Relaxed point defects in HfNb5C6 (C2/m)

Each is one defect in a periodic cell, named by the atoms that it adds and removes. Nearby atoms may have rearranged, and its site needn't be the most stable one. Unless it was free, the lattice is the bulk crystal's, which may come from another functional.

Br in place of one C atom (BrC35Hf6Nb30), relaxed in r2SCAN:
72
Lattice="3.6906 0 -10.4022 -4.5848 -4.7781 -10.4132 -9.1695 0 -20.8264" pbc="T T T"
C -10.059 -4.759 -37.738
Nb -9.014 -3.366 -36.23
Nb -7.296 -3.163 -33.813
C -9.164 -3.187 -32.564
C -6.394 -1.605 -32.559
C -6.376 -4.768 -32.511
Nb -8.251 -1.6 -31.176
C -7.341 -3.135 -29.984
Nb -6.512 -4.522 -28.763
Nb -11.935 -4.723 -28.628
Nb -9.188 -3.204 -28.635
Nb -6.367 -1.604 -28.633
C -11.008 -3.175 -27.336
C -5.486 -3.167 -27.334
C -8.244 -1.605 -27.343
Nb -7.329 -3.202 -26.032
Nb -4.591 -1.605 -26.025
Hf -4.474 -4.622 -25.895
C -6.414 -4.777 -24.724
C -9.151 -3.167 -24.707
C -3.625 -3.142 -24.663
C -6.409 -1.6 -24.719
C -3.628 -0.052 -24.671
Nb -2.706 -1.581 -23.455
Nb -5.536 -3.161 -23.387
Nb -8.209 -1.573 -23.444
Nb -5.518 -0.036 -23.385
C -4.562 -4.769 -22.137
C -7.333 -3.174 -22.138
C -1.82 -3.184 -22.119
C -4.586 -1.605 -22.123
C -7.317 -0.005 -22.125
Hf -6.404 -4.768 -20.859
Nb -9.134 -3.166 -20.908
Nb -3.679 -3.172 -20.895
Hf -9.151 -0.024 -20.866
Hf -3.669 -0.008 -20.851
Nb -6.423 -1.586 -20.756
Nb -0.905 -1.599 -20.721
C -5.49 -3.167 -19.512
C -8.24 -1.596 -19.506
C -2.726 -1.592 -19.499
C -5.509 -0.006 -19.522
Nb -1.975 -3.423 -18.396
Nb -4.592 -4.759 -18.217
Nb -7.332 -3.209 -18.219
Nb -4.514 -1.595 -18.217
Br -0.926 -1.634 -16.957
C -6.402 -4.776 -16.917
C -3.65 -3.174 -16.925
C -6.427 -1.605 -16.936
C -3.634 -0.001 -16.91
Hf -2.733 -4.762 -15.62
Nb -5.481 -3.191 -15.617
Hf -5.489 -0.003 -15.624
Nb -2.964 -1.586 -15.411
C -1.806 -3.171 -14.298
C 0.946 -1.596 -14.288
C -4.643 -1.595 -14.248
Nb -3.681 -3.183 -12.977
Nb -0.881 -1.586 -13.047
Nb -3.668 -0.016 -12.98
Nb 1.867 -0.025 -12.991
C -2.751 -1.601 -11.723
Nb -1.835 -3.198 -10.494
C -0.854 -1.597 -9.165
C 1.811 -0.059 -9.174
C -3.667 -3.172 -9.09
C -3.679 0 -9.102
Nb -2.476 -1.587 -7.947
Nb -0.942 -1.596 -5.209
C -0.003 -0.007 -3.901
